Relaxed point defects in C2N2Se (Cmce)

Each is one defect in a periodic cell, named by the atoms that it adds and removes. Nearby atoms may have rearranged, and its site needn't be the most stable one. Unless it was free, the lattice is the bulk crystal's, which may come from another functional.

Bi in place of one Se atom (BiC32N32Se15, atomic moments summing to 0.7 μB), loosely relaxed in r2SCAN+rVV10:
80
Lattice="8.9219 -7.1535 0 8.9219 7.1535 0 0 0 12.639" pbc="T T T"
N 2.187 0.494 1.531
N 6.719 0.488 1.526
N 11.118 0.488 1.52
N 15.653 0.497 1.536
C 7.59 1.257 1.547
C 10.248 1.257 1.544
N 6.658 4.072 1.534
N 11.179 4.071 1.539
C 7.595 -5.88 1.556
C 10.245 -5.882 1.553
Se 8.922 -4.577 1.585
N 6.652 -3.084 1.552
N 11.187 -3.082 1.556
C 3.127 -2.312 1.56
C 5.783 -2.313 1.565
C 12.056 -2.311 1.567
C 14.711 -2.31 1.558
Se 4.457 -1.012 1.579
Se 13.384 -1.009 1.58
Se 8.92 2.555 1.573
Se 8.922 6.091 4.65
Se 8.92 -1.059 4.727
Se 4.444 2.517 4.734
Se 13.4 2.518 4.733
C 7.588 4.798 4.747
C 10.254 4.799 4.748
N 6.723 -3.13 4.77
N 11.114 -3.131 4.776
C 7.59 -2.357 4.756
C 10.246 -2.358 4.76
N 2.243 0.449 4.778
N 15.598 0.45 4.788
N 6.646 0.451 4.785
N 11.195 0.451 4.781
C 3.114 1.218 4.757
C 5.77 1.214 4.761
C 12.071 1.214 4.759
C 14.727 1.218 4.762
N 6.716 4.032 4.803
N 11.125 4.032 4.806
N 6.651 -4.028 7.844
N 6.688 -0.551 7.826
N 11.16 -0.555 7.821
C 7.439 -4.879 7.924
C 10.409 -4.878 7.926
N 11.205 -4.034 7.853
Se 4.564 -2.695 7.905
Se 13.281 -2.698 7.907
C 3.24 -1.369 7.893
C 5.862 -1.367 7.861
C 11.985 -1.371 7.86
C 14.604 -1.367 7.9
N 2.373 -0.598 7.865
N 15.474 -0.598 7.878
Se 8.923 0.95 7.893
C 7.598 2.257 7.883
C 10.254 2.254 7.884
N 6.724 3.023 7.865
N 11.13 3.017 7.867
Bi 8.92 -6.612 8.035
Se 8.924 -2.468 11.064
C 7.603 -1.164 11.077
C 10.248 -1.164 11.074
N 2.196 -0.41 11.128
N 6.738 -0.388 11.089
N 11.113 -0.388 11.082
N 15.655 -0.407 11.133
Se 4.468 1.115 11.063
Se 13.376 1.116 11.063
C 3.145 2.417 11.12
C 5.802 2.414 11.097
C 12.046 2.415 11.098
C 14.703 2.417 11.117
N 6.67 3.186 11.122
N 11.177 3.186 11.126
Se 8.922 4.664 11.092
C 7.598 5.971 11.117
C 10.251 5.969 11.115
N 6.653 -3.97 11.154
N 11.196 -3.97 11.16

Si in place of one Se atom (C32N32Se15Si, charge -2), loosely relaxed in r2SCAN+rVV10:
80
Lattice="8.9219 -7.1535 0 8.9219 7.1535 0 0 0 12.639" pbc="T T T"
N 11.324 4.033 1.101
N 6.752 -3.035 1.33
C 3.237 -2.335 1.285
N 15.697 0.571 1.34
C 7.659 -5.838 1.437
C 5.87 -2.283 1.425
N 2.252 0.487 1.445
C 10.314 -5.89 1.516
N 11.165 0.527 1.465
C 10.301 1.301 1.537
Se 9.009 -4.576 1.557
N 11.296 -3.046 1.567
C 12.156 -2.264 1.595
Se 4.514 -1.017 1.559
Se 13.47 -0.952 1.598
N 6.805 0.517 1.62
C 7.669 1.296 1.627
C 14.804 -2.239 1.68
Se 8.984 2.607 1.676
N 6.726 4.118 1.718
C 10.212 4.559 3.926
N 15.182 0.441 4.296
N 11.128 3.944 4.337
N 3.042 0.844 4.427
C 14.436 1.328 4.402
Se 13.124 2.755 4.404
N 6.732 -2.907 4.526
C 7.684 -2.243 4.599
C 3.812 1.708 4.558
Se 9.064 -0.979 4.706
C 11.891 1.409 4.652
N 11.337 -2.935 4.83
C 10.389 -2.267 4.767
N 11.151 0.531 4.843
N 7.169 1.026 4.82
C 6.365 1.866 4.829
Se 5 3.107 4.864
N 7.091 4.605 5.591
C 7.857 5.471 5.758
Se 9.102 6.788 5.837
N 6.621 -4.458 7.53
C 7.439 -5.285 7.594
C 10.039 -5.328 7.797
Se 4.535 -2.998 7.789
C 5.894 -1.743 7.842
C 10.087 2.14 7.845
N 11.01 2.843 7.771
N 10.853 -4.496 7.866
N 6.71 -0.915 7.872
N 10.786 -0.911 7.864
Se 8.762 0.841 7.937
Si 8.695 -6.657 8.033
C 11.585 -1.748 7.973
C 3.325 -1.581 8.008
C 7.396 2.092 8.041
Se 12.931 -3.002 8.13
N 2.559 -0.714 8.126
N 6.45 2.763 8.121
C 14.14 -1.575 8.17
N 14.875 -0.673 8.181
N 6.61 -4.004 10.931
C 12.023 2.353 10.929
C 14.676 2.363 10.944
N 11.145 3.112 10.899
Se 8.858 -2.507 11.007
Se 13.357 1.06 10.994
Se 8.875 4.663 11.026
C 7.553 -1.187 11.07
C 10.197 -1.22 11.095
N 11.075 -0.46 11.132
N 2.159 -0.444 11.136
N 6.696 -0.405 11.127
Se 4.381 1.07 11.086
C 3.043 2.354 11.123
C 7.542 5.947 11.119
C 10.202 5.954 11.063
N 11.099 -4.027 11.16
N 15.571 -0.469 11.205
C 5.687 2.392 11.183
N 6.555 3.161 11.254

Si in place of one Se atom (C32N32Se15Si), loosely relaxed in r2SCAN+rVV10:
80
Lattice="8.9219 -7.1535 0 8.9219 7.1535 0 0 0 12.639" pbc="T T T"
N 1.967 -0.18 1.514
N 6.523 -0.209 1.492
N 15.459 -0.186 1.53
C 7.377 0.578 1.549
Se 8.71 -5.246 1.614
N 6.4 -3.785 1.573
C 5.543 -2.999 1.585
Se 4.228 -1.688 1.592
Se 13.174 -1.66 1.623
N 10.889 -0.173 1.582
C 1.113 0.608 1.553
C 10.021 0.599 1.598
C 16.315 0.599 1.558
Se 8.689 1.892 1.629
N 6.404 3.375 1.618
N 10.947 3.403 1.627
C 5.558 4.173 1.622
C 11.813 4.178 1.615
N 10.969 -3.724 1.671
C 11.833 -2.947 1.66
N 6.39 1.113 4.649
N 15.207 0.987 4.657
N 2.049 1.052 4.704
N 10.823 1.056 4.743
C 11.703 1.814 4.741
C 14.357 1.778 4.698
C 2.888 1.855 4.733
C 5.53 1.893 4.7
N 6.274 -2.419 4.825
C 9.917 -1.805 4.835
C 7.211 -1.733 4.794
Se 8.597 -0.497 4.765
Se 13.051 3.093 4.774
Se 4.193 3.179 4.827
N 6.455 4.671 4.809
N 10.829 4.686 4.808
C 7.318 5.45 4.783
C 9.962 5.458 4.77
Se 8.635 6.758 4.761
N 10.829 -2.523 4.869
N 8.345 -4.396 6.188
C 8.963 -4.98 6.982
C 5.654 -0.442 7.723
N 6.635 0.182 7.747
Se 4.272 -1.701 7.774
C 2.945 -0.433 7.795
N 2.101 0.372 7.823
C 15.15 -0.581 7.904
N 16.158 0 7.869
N 11.59 0.371 7.936
Se 9.14 1.618 7.932
C 7.76 2.859 7.935
C 10.366 3.003 7.936
N 11.1 3.904 7.924
Se 13.715 -1.771 8.026
C 12.446 -0.416 7.969
N 6.896 3.634 7.953
N 11.612 -3.197 8.309
C 11.003 -4.185 8.364
Si 9.768 -5.618 8.551
N 6.836 -4.582 10.946
C 7.784 -1.813 10.948
N 2.378 -1.027 10.93
N 6.915 -1.044 10.873
C 14.899 1.792 11.016
C 10.426 5.362 11.005
Se 9.104 -3.106 11.113
C 10.437 -1.809 11.124
N 15.812 -1.036 11.13
Se 4.667 0.459 11.103
Se 13.575 0.495 11.138
C 6.008 1.743 11.139
C 12.249 1.795 11.082
N 11.383 2.569 11.058
Se 9.101 4.067 11.135
C 7.766 5.355 11.118
N 11.308 -1.039 11.151
N 6.878 2.512 11.163
C 3.354 1.761 11.29
N 11.393 -4.642 11.371

Si in place of one Se atom (C32N32Se15Si, charge -1, atomic moments summing to 0.4 μB), loosely relaxed in r2SCAN+rVV10:
80
Lattice="8.9219 -7.1535 0 8.9219 7.1535 0 0 0 12.639" pbc="T T T"
N 6.661 -3.185 1.423
N 11.199 -3.187 1.418
Se 8.932 -4.696 1.528
C 3.144 -2.417 1.517
C 5.795 -2.414 1.49
C 12.067 -2.418 1.485
C 14.72 -2.418 1.522
Se 8.934 2.467 1.547
N 6.663 3.961 1.48
N 11.203 3.961 1.472
C 7.601 -5.989 1.611
C 10.262 -5.988 1.605
Se 4.47 -1.117 1.599
Se 13.394 -1.121 1.595
N 2.208 0.394 1.643
N 6.742 0.39 1.585
N 11.126 0.393 1.566
C 7.609 1.164 1.579
C 10.261 1.167 1.567
N 15.656 0.393 1.654
N 6.725 -3.045 4.623
N 11.146 -3.038 4.609
C 7.604 -2.286 4.67
C 10.267 -2.28 4.663
Se 4.478 2.598 4.743
Se 13.394 2.598 4.742
N 6.759 4.125 4.74
N 11.109 4.134 4.719
Se 8.935 -0.991 4.758
N 6.667 0.522 4.844
N 11.193 0.53 4.833
C 3.151 1.301 4.829
C 5.802 1.297 4.813
C 12.059 1.305 4.807
C 14.713 1.298 4.84
C 7.609 4.914 4.822
C 10.257 4.92 4.808
N 2.287 0.527 4.883
N 15.572 0.519 4.895
Se 8.932 6.217 4.948
N 6.64 -3.999 7.619
N 11.146 -3.932 7.63
Se 4.583 -2.539 7.838
Se 13.245 -2.545 7.839
C 7.582 2.394 7.826
C 10.244 2.431 7.825
N 6.694 3.143 7.786
N 11.116 3.198 7.785
C 7.579 -4.624 7.936
C 10.224 -4.584 7.939
C 5.964 -1.3 7.856
C 11.906 -1.267 7.856
N 6.796 -0.489 7.86
N 11.102 -0.428 7.861
Se 8.93 1.108 7.884
C 14.513 -1.16 7.984
C 3.366 -1.108 7.975
N 15.289 -0.297 8.073
N 2.616 -0.222 8.054
Si 8.919 -5.759 8.599
Se 8.904 -2.668 10.93
N 6.609 -4.115 11.013
N 11.198 -4.13 11.012
Se 4.476 0.959 11.039
Se 13.347 0.952 11.037
C 12.013 2.246 11.009
C 3.149 2.257 11.009
C 5.805 2.259 11.015
C 14.663 2.265 11.012
N 6.665 3.04 11.026
N 11.149 3.022 11.021
Se 8.907 4.606 10.977
C 7.594 -1.351 11.073
C 10.226 -1.359 11.062
N 11.088 -0.584 11.139
C 7.575 5.888 11.132
C 10.253 5.878 11.118
N 6.737 -0.57 11.157
N 2.23 -0.547 11.226
N 15.604 -0.533 11.251

Si in place of one Se atom (C32N32Se15Si, charge +1, atomic moments summing to 0.5 μB), loosely relaxed in r2SCAN+rVV10:
80
Lattice="8.9219 -7.1535 0 8.9219 7.1535 0 0 0 12.639" pbc="T T T"
C 7.595 -5.921 1.543
N 6.653 -3.131 1.535
N 2.181 0.446 1.531
N 6.717 0.436 1.52
N 11.119 0.441 1.536
N 15.654 0.453 1.519
N 11.179 4.023 1.542
C 10.244 -5.925 1.558
Se 8.923 -4.616 1.589
N 11.181 -3.126 1.614
C 3.129 -2.362 1.563
C 5.785 -2.359 1.556
C 12.05 -2.355 1.614
C 14.705 -2.358 1.585
Se 4.457 -1.06 1.581
Se 13.379 -1.055 1.604
C 7.589 1.204 1.555
C 10.245 1.207 1.564
Se 8.917 2.504 1.607
N 6.654 4.026 1.562
Se 8.896 6.244 4.569
Se 8.903 -1.049 4.705
C 7.583 4.939 4.708
C 10.22 4.949 4.696
N 6.685 -3.092 4.839
C 7.568 -2.338 4.79
C 10.237 -2.335 4.824
N 6.674 0.537 4.805
N 11.126 0.537 4.825
C 3.153 1.294 4.841
C 5.804 1.308 4.786
C 11.996 1.307 4.786
C 14.643 1.28 4.812
Se 4.469 2.602 4.791
Se 13.338 2.597 4.757
N 6.739 4.15 4.825
N 11.07 4.164 4.81
N 11.118 -3.089 4.902
N 2.292 0.513 4.879
N 15.493 0.488 4.851
N 6.769 -4.533 7.749
C 7.614 -5.334 7.829
C 2.32 -1.316 7.813
N 1.317 -0.716 7.797
N 16.56 -0.728 7.839
N 10.903 3.074 7.814
N 11.19 -4.538 7.946
Se 3.861 -2.34 7.855
Se 13.991 -2.315 7.924
C 15.548 -1.313 7.869
C 5.042 -0.887 7.853
C 12.833 -0.848 7.907
N 6.003 -0.231 7.859
N 11.876 -0.185 7.895
C 7.634 2.148 7.912
C 10.19 2.161 7.878
N 6.917 3.059 7.87
C 10.332 -5.328 7.973
Se 8.918 0.832 7.98
Si 8.955 -6.586 8.178
C 7.61 -1.211 11.01
N 2.199 -0.461 10.987
N 15.671 -0.469 11.031
N 6.751 -0.428 10.991
N 6.668 -4.007 11.059
Se 8.938 -2.514 11.053
C 10.263 -1.208 11.052
N 11.125 -0.427 11.053
Se 4.479 1.082 11.09
Se 13.392 1.074 11.103
C 3.158 2.388 11.145
C 5.815 2.369 11.119
C 12.062 2.367 11.08
C 14.719 2.377 11.082
N 6.687 3.139 11.125
N 11.198 3.144 11.062
C 7.612 5.907 11.103
C 10.262 5.912 11.075
N 11.209 -3.998 11.17
Se 8.939 4.599 11.153

Si in place of one Se atom (C32N32Se15Si, charge +2), loosely relaxed in r2SCAN+rVV10:
80
Lattice="8.9219 -7.1535 0 8.9219 7.1535 0 0 0 12.639" pbc="T T T"
N 1.801 0.771 1.328
C 9.887 -5.579 1.433
C 14.417 -1.896 1.449
N 6.4 4.529 1.408
C 7.237 -5.48 1.502
C 2.816 -2.068 1.522
Se 13.031 -0.657 1.495
N 15.268 0.929 1.459
Se 8.573 2.83 1.457
N 10.86 4.326 1.454
Se 8.614 -4.229 1.575
C 11.76 -2.009 1.61
Se 4.112 -0.737 1.622
N 10.741 0.743 1.625
C 9.871 1.51 1.572
C 7.193 1.599 1.637
N 10.923 -2.812 1.683
N 6.394 -2.702 1.713
C 5.488 -1.976 1.696
N 6.286 0.881 1.754
Se 8.428 5.37 4.313
N 6.285 3.27 4.404
C 7.127 4.07 4.385
N 15.125 -0.319 4.544
C 9.791 4.112 4.522
C 14.302 0.502 4.577
Se 13.011 1.832 4.621
C 11.664 0.553 4.742
Se 3.982 2.01 4.652
N 10.703 3.414 4.708
N 6.371 -3.868 4.822
C 7.2 -3.053 4.808
C 9.831 -2.942 4.829
Se 8.469 -1.695 4.78
C 5.182 0.583 4.836
N 10.708 -3.703 4.857
N 5.98 -0.259 4.908
N 10.788 -0.201 4.875
C 2.649 0.995 5.412
N 1.875 0.455 6.104
N 7.455 2.991 7.649
N 9.002 6.298 7.634
C 8.048 1.997 7.742
C 7.943 5.819 7.681
Se 15.125 -1.917 7.773
C 14.635 -0.107 7.839
C 10.607 1.72 7.831
N 11.508 2.454 7.809
C 9.177 -5.43 7.934
N 8.36 -4.602 7.907
Se 4.822 -3.225 7.855
C 3.487 -1.967 7.92
C 6.056 -1.809 7.934
Se 9.163 0.541 7.867
N 14.306 1.008 7.881
N 2.663 -1.15 7.952
N 6.847 -0.958 7.961
Si 1.537 0.352 7.97
N 3.884 2.256 8.249
C 3.009 1.489 8.253
N 1.26 -0.018 9.795
C 9.603 6.402 10.496
N 10.884 3.875 10.893
C 11.698 3.051 11.015
N 10.897 -3.459 11.137
C 9.869 -0.631 11.131
N 15.162 -0.054 11.12
N 10.691 0.19 11.069
N 6.419 3.53 11.13
C 5.42 -4.243 11.17
N 6.324 -3.51 11.159
Se 8.581 -1.973 11.156
C 16.035 -0.82 11.156
Se 12.944 1.681 11.164
Se 8.512 5.096 11.205
C 11.777 -4.189 11.347
C 7.222 -0.71 11.28
C 5.518 2.809 11.264
N 6.34 0.041 11.38
Se 4.143 1.653 11.63

P in place of one Se atom (C32N32PSe15, charge -1), loosely relaxed in r2SCAN+rVV10:
80
Lattice="8.9219 -7.1535 0 8.9219 7.1535 0 0 0 12.639" pbc="T T T"
N 6.651 -3.111 1.506
N 11.191 -3.11 1.512
C 5.784 -2.34 1.534
C 12.06 -2.339 1.537
N 2.196 0.464 1.549
N 6.732 0.468 1.526
N 11.11 0.468 1.521
N 15.649 0.464 1.543
C 7.6 1.241 1.546
C 10.244 1.242 1.544
N 6.652 4.04 1.529
N 11.19 4.04 1.533
C 7.597 -5.919 1.563
C 10.249 -5.919 1.568
Se 8.924 -4.619 1.573
C 3.134 -2.34 1.554
C 14.709 -2.34 1.552
Se 4.46 -1.037 1.573
Se 13.387 -1.036 1.573
Se 8.923 2.551 1.573
N 6.712 -3.118 4.71
N 11.139 -3.121 4.715
C 7.592 -2.359 4.724
C 10.26 -2.362 4.728
Se 8.929 -1.067 4.769
N 2.286 0.441 4.824
N 15.565 0.445 4.805
N 6.667 0.457 4.793
N 11.184 0.457 4.789
C 3.148 1.218 4.808
C 5.798 1.229 4.793
C 12.052 1.23 4.786
C 14.703 1.223 4.796
Se 4.468 2.53 4.79
Se 13.382 2.533 4.79
N 6.745 4.044 4.799
N 11.104 4.044 4.796
C 7.606 4.824 4.846
C 10.244 4.824 4.846
Se 8.926 6.143 4.943
C 7.664 -4.705 7.85
N 6.729 -3.999 7.798
N 11.105 -3.968 7.824
N 6.772 -0.522 7.838
N 11.098 -0.503 7.836
C 10.18 -4.689 7.863
Se 4.617 -2.634 7.915
Se 13.232 -2.633 7.919
C 5.959 -1.353 7.865
C 11.905 -1.338 7.865
C 14.531 -1.26 7.89
C 3.338 -1.245 7.91
N 2.523 -0.416 7.901
N 15.353 -0.436 7.864
Se 8.927 1.027 7.892
C 7.582 2.317 7.873
C 10.267 2.326 7.873
N 6.687 3.058 7.851
N 11.161 3.069 7.851
P 8.927 -5.91 7.952
Se 8.92 -2.572 10.968
Se 4.462 1.04 10.997
Se 13.377 1.044 10.991
Se 8.919 4.663 10.99
N 6.648 -4.036 11.102
N 11.196 -4.038 11.116
C 7.6 -1.265 11.061
C 10.243 -1.265 11.057
N 2.216 -0.452 11.128
N 6.74 -0.484 11.114
N 11.103 -0.485 11.106
N 15.625 -0.452 11.121
C 3.137 2.34 11.064
C 5.79 2.343 11.064
C 12.052 2.343 11.068
C 14.707 2.341 11.055
N 6.659 3.114 11.104
N 11.182 3.114 11.114
C 7.585 5.949 11.054
C 10.255 5.95 11.06

P in place of one Se atom (C32N32PSe15, charge +1), loosely relaxed in r2SCAN+rVV10:
80
Lattice="8.9219 -7.1535 0 8.9219 7.1535 0 0 0 12.639" pbc="T T T"
Se 8.924 -4.614 1.533
N 6.645 -3.138 1.484
N 11.191 -3.138 1.483
C 5.784 -2.359 1.52
C 12.054 -2.36 1.518
N 6.719 0.441 1.509
N 11.121 0.442 1.504
C 7.593 1.206 1.549
C 10.248 1.208 1.545
C 7.599 -5.922 1.58
C 10.24 -5.925 1.579
C 3.139 -2.361 1.647
C 14.704 -2.362 1.65
Se 4.462 -1.054 1.579
Se 13.381 -1.058 1.578
N 2.17 0.438 1.607
N 15.668 0.442 1.61
Se 8.921 2.503 1.63
N 6.645 4.015 1.709
N 11.197 4.016 1.704
Se 4.54 2.796 4.615
Se 13.299 2.797 4.617
C 7.583 -2.169 4.744
C 10.255 -2.17 4.745
Se 8.921 -0.882 4.689
C 5.813 1.453 4.715
C 12.025 1.453 4.709
C 3.153 1.577 4.743
C 14.684 1.583 4.748
N 6.677 -2.896 4.787
N 11.16 -2.897 4.789
N 6.668 0.669 4.784
N 11.17 0.668 4.775
N 2.229 0.884 4.859
N 15.608 0.89 4.867
N 6.871 4.576 4.978
N 10.959 4.566 4.975
C 10.217 5.444 5.142
C 7.616 5.452 5.143
Se 8.92 6.81 5.09
C 7.683 -5.467 7.547
C 10.175 -5.471 7.544
P 8.924 -6.737 7.686
N 6.907 -4.612 7.701
N 10.952 -4.615 7.691
N 2.36 -0.839 7.725
N 15.484 -0.832 7.728
C 3.25 -1.571 7.873
C 14.596 -1.568 7.877
C 5.895 -1.526 7.94
C 11.963 -1.522 7.932
N 6.741 -0.733 7.867
N 11.116 -0.731 7.855
C 7.581 2.171 7.902
C 10.28 2.165 7.905
N 6.669 2.891 7.852
N 11.193 2.883 7.858
Se 4.584 -2.832 8.047
Se 13.267 -2.836 8.05
Se 8.926 0.887 7.966
N 6.659 -4.008 10.929
N 11.203 -4.006 10.92
Se 8.93 -2.492 10.984
N 2.181 -0.43 10.988
N 15.685 -0.427 10.988
Se 4.466 1.062 11.04
Se 13.39 1.065 11.038
C 3.142 2.369 10.976
C 14.718 2.368 10.979
C 7.612 5.932 11.013
C 10.252 5.932 11.014
C 7.599 -1.202 11.085
C 10.26 -1.199 11.08
N 6.724 -0.439 11.142
N 11.135 -0.435 11.133
C 5.792 2.367 11.12
C 12.066 2.367 11.119
Se 8.931 4.619 11.072
N 6.655 3.144 11.16
N 11.204 3.145 11.162

P in place of one Se atom (C32N32PSe15, atomic moments summing to 0.5 μB), loosely relaxed in r2SCAN+rVV10:
80
Lattice="8.9219 -7.1535 0 8.9219 7.1535 0 0 0 12.639" pbc="T T T"
N 6.654 -3.11 1.51
N 11.185 -3.108 1.517
C 5.786 -2.338 1.541
C 12.054 -2.336 1.544
N 6.727 0.468 1.529
N 11.113 0.468 1.525
N 15.647 0.468 1.545
C 10.244 1.24 1.549
N 6.652 4.042 1.542
N 11.187 4.043 1.547
C 7.593 -5.914 1.561
C 10.248 -5.915 1.566
Se 8.922 -4.611 1.582
C 3.133 -2.338 1.564
C 14.707 -2.339 1.561
Se 4.462 -1.034 1.579
Se 13.382 -1.034 1.578
N 2.194 0.467 1.55
C 7.595 1.24 1.551
Se 8.921 2.548 1.578
Se 8.929 -1.047 4.74
Se 4.48 2.541 4.744
Se 13.37 2.544 4.74
N 6.725 -3.117 4.786
N 11.127 -3.119 4.792
C 7.595 -2.348 4.769
C 10.256 -2.349 4.773
N 2.265 0.49 4.821
N 6.667 0.465 4.791
N 11.182 0.464 4.789
N 15.581 0.49 4.811
C 5.801 1.239 4.77
C 12.049 1.238 4.766
C 3.143 1.251 4.781
C 14.704 1.251 4.774
N 6.742 4.075 4.816
N 11.107 4.075 4.816
C 7.599 4.86 4.832
C 10.25 4.859 4.833
Se 8.927 6.163 4.807
C 7.667 -4.874 7.826
C 10.185 -4.861 7.832
N 6.772 -4.128 7.793
N 11.072 -4.105 7.803
N 6.729 -0.52 7.84
N 11.145 -0.503 7.839
N 15.459 -0.44 7.85
N 6.696 3.094 7.842
N 11.151 3.108 7.846
Se 4.515 -2.59 7.901
Se 13.339 -2.595 7.907
C 5.876 -1.308 7.865
C 11.993 -1.298 7.864
C 14.632 -1.256 7.874
C 3.231 -1.248 7.888
N 2.413 -0.422 7.876
Se 8.93 1.061 7.902
C 7.58 2.34 7.864
C 10.271 2.349 7.867
P 8.93 -6.094 7.958
Se 8.922 -2.537 11.043
Se 4.466 1.036 11.046
Se 13.375 1.043 11.039
C 14.708 2.343 11.045
Se 8.919 4.623 11.043
N 6.656 -4.04 11.055
N 11.189 -4.043 11.066
C 7.596 -1.236 11.086
C 10.251 -1.236 11.085
N 2.194 -0.457 11.114
N 6.73 -0.462 11.115
N 11.117 -0.462 11.111
N 15.649 -0.457 11.106
C 3.136 2.34 11.051
C 5.79 2.342 11.074
C 12.053 2.343 11.078
N 6.656 3.116 11.098
N 11.186 3.117 11.107
C 7.594 5.925 11.075
C 10.248 5.924 11.079

Ni in place of one C atom (C31N32NiSe16), loosely relaxed in r2SCAN+rVV10:
80
Lattice="8.9219 -7.1535 0 8.9219 7.1535 0 0 0 12.639" pbc="T T T"
Se 8.801 -6.849 1.104
C 11.437 -3.329 1.199
N 11.397 -4.536 1.392
N 10.713 -0.206 1.372
C 9.859 0.581 1.436
N 2.288 1.416 1.38
N 6.257 -3.768 1.494
C 5.41 -2.969 1.503
Se 12.79 -2.073 1.509
Se 4.099 -1.671 1.536
C 11.656 4.212 1.538
N 6.353 -0.25 1.601
C 7.217 0.527 1.579
Se 8.51 1.855 1.559
N 10.763 3.466 1.552
C 5.28 3.879 1.647
N 6.16 3.118 1.693
C 16.096 -0.189 1.767
N 15.017 -0.504 2.09
Ni 1.349 0.687 2.824
N 2.58 1.342 4.014
C 3.457 1.973 4.455
N 11.541 1.053 4.702
N 16.041 1.189 4.716
C 12.432 1.799 4.727
C 15.12 1.895 4.728
N 7.102 4.776 4.75
C 7.927 5.588 4.664
N 7.006 -2.45 4.826
N 11.395 -2.493 4.813
C 7.878 -1.683 4.812
C 10.533 -1.715 4.792
Se 9.223 -0.402 4.787
Se 0.342 -0.275 4.789
N 6.96 1.139 4.806
C 6.085 1.902 4.846
Se 13.737 3.124 4.795
N 11.446 4.756 4.821
C 10.581 5.531 4.793
Se 4.74 3.18 4.962
N 2.342 0.3 7.609
C 3.181 -0.497 7.733
N 6.737 3.826 7.819
N 11.092 3.879 7.846
Se 8.933 -5.362 7.927
C 10.24 -4.04 7.904
N 11.1 -3.258 7.884
Se 4.474 -1.826 7.897
Se 13.39 -1.79 7.938
C 5.816 -0.538 7.885
C 12.081 -0.473 7.911
C 14.734 -0.505 7.904
N 6.674 0.245 7.887
N 11.227 0.314 7.889
N 15.607 0.263 7.877
Se 8.939 1.76 7.911
C 7.601 3.049 7.859
C 10.245 3.082 7.869
C 7.59 -4.086 7.977
N 6.72 -3.316 7.991
N 11.22 -4.642 10.919
N 11.085 -1.096 10.983
C 3.167 1.742 10.969
C 5.823 1.726 11.03
N 6.698 2.492 11.019
N 6.655 -4.699 11.103
C 10.224 -1.871 11.074
N 2.204 -1.051 11.07
N 6.712 -1.116 11.128
N 15.614 -1.098 11.129
Se 4.485 0.439 11.066
C 12.041 1.731 11.116
N 11.183 2.513 11.06
Se 8.93 4.03 11.098
C 7.582 5.308 11.118
C 10.248 5.34 11.088
Se 8.911 -3.18 11.198
C 7.576 -1.893 11.165
Se 13.351 0.417 11.192
C 14.697 1.698 11.151

Ni in place of one C atom (C31N32NiSe16, charge +2), loosely relaxed in r2SCAN+rVV10:
80
Lattice="8.9219 -7.1535 0 8.9219 7.1535 0 0 0 12.639" pbc="T T T"
N 1.112 -0.75 0.309
Se 8.785 -4.897 1.149
N 1.792 -0.09 1.077
N 6.503 -3.717 1.4
C 16.639 0.788 1.401
C 5.768 -2.826 1.514
N 11.185 -0.251 1.497
N 6.814 -0.134 1.531
N 15.897 -0.107 1.504
N 11.575 -3.992 1.591
C 12.261 -3.052 1.577
Se 13.466 -1.636 1.573
C 7.708 0.608 1.567
C 10.358 0.564 1.551
C 5.933 4.269 1.638
Se 4.522 -1.491 1.7
Se 9.057 1.886 1.656
N 6.821 3.518 1.666
N 11.21 3.613 1.728
C 12.085 4.379 1.725
Ni 1.86 1.49 1.777
N 3.017 1.13 3.392
C 3.759 1.75 4.049
N 11.491 -2.796 4.633
N 7.063 -2.68 4.656
C 10.632 -2.013 4.671
C 7.964 -1.945 4.682
Se 9.332 -0.687 4.735
N 11.57 0.856 4.677
N 15.96 0.931 4.667
N 7.159 0.969 4.716
C 12.424 1.644 4.71
C 15.078 1.688 4.688
Se 9.217 6.582 4.692
C 6.279 1.725 4.768
Se 13.734 2.966 4.758
C 10.552 5.285 4.812
Se 4.886 2.953 4.891
N 11.458 4.558 4.865
C 7.886 5.344 4.996
N 7.036 4.578 5.196
N 11.087 -3.7 7.733
N 6.687 -3.635 7.733
N 6.564 -0.071 7.748
N 11.138 -0.129 7.739
C 7.543 -4.417 7.809
C 10.199 -4.446 7.82
C 5.713 -0.862 7.803
C 12.009 -0.895 7.801
Se 4.418 -2.198 7.892
Se 13.356 -2.163 7.935
Se 8.898 1.366 7.887
C 10.237 2.653 7.944
Se 8.85 -5.725 7.968
C 3.071 -0.919 8.005
C 14.655 -0.835 7.97
N 15.507 -0.045 7.999
C 7.602 2.696 8.023
N 11.094 3.438 7.982
N 2.209 -0.143 8.108
N 6.759 3.493 8.114
Se 4.171 0.801 10.834
Se 8.528 -2.753 10.876
C 7.115 -1.563 10.927
C 9.755 -1.356 10.92
C 2.914 2.185 10.903
N 6.328 -4.405 10.951
N 10.949 -4.22 10.994
N 6.218 -0.826 10.973
N 10.547 -0.506 10.966
Se 12.875 0.878 10.991
C 14.309 2.066 10.974
N 15.032 -0.993 11.127
C 5.585 1.951 11.079
C 11.657 2.261 11.168
N 6.491 2.67 11.179
N 10.846 3.079 11.325
C 7.033 5.469 11.275
Se 8.53 4.353 11.414
C 9.485 5.63 12.22
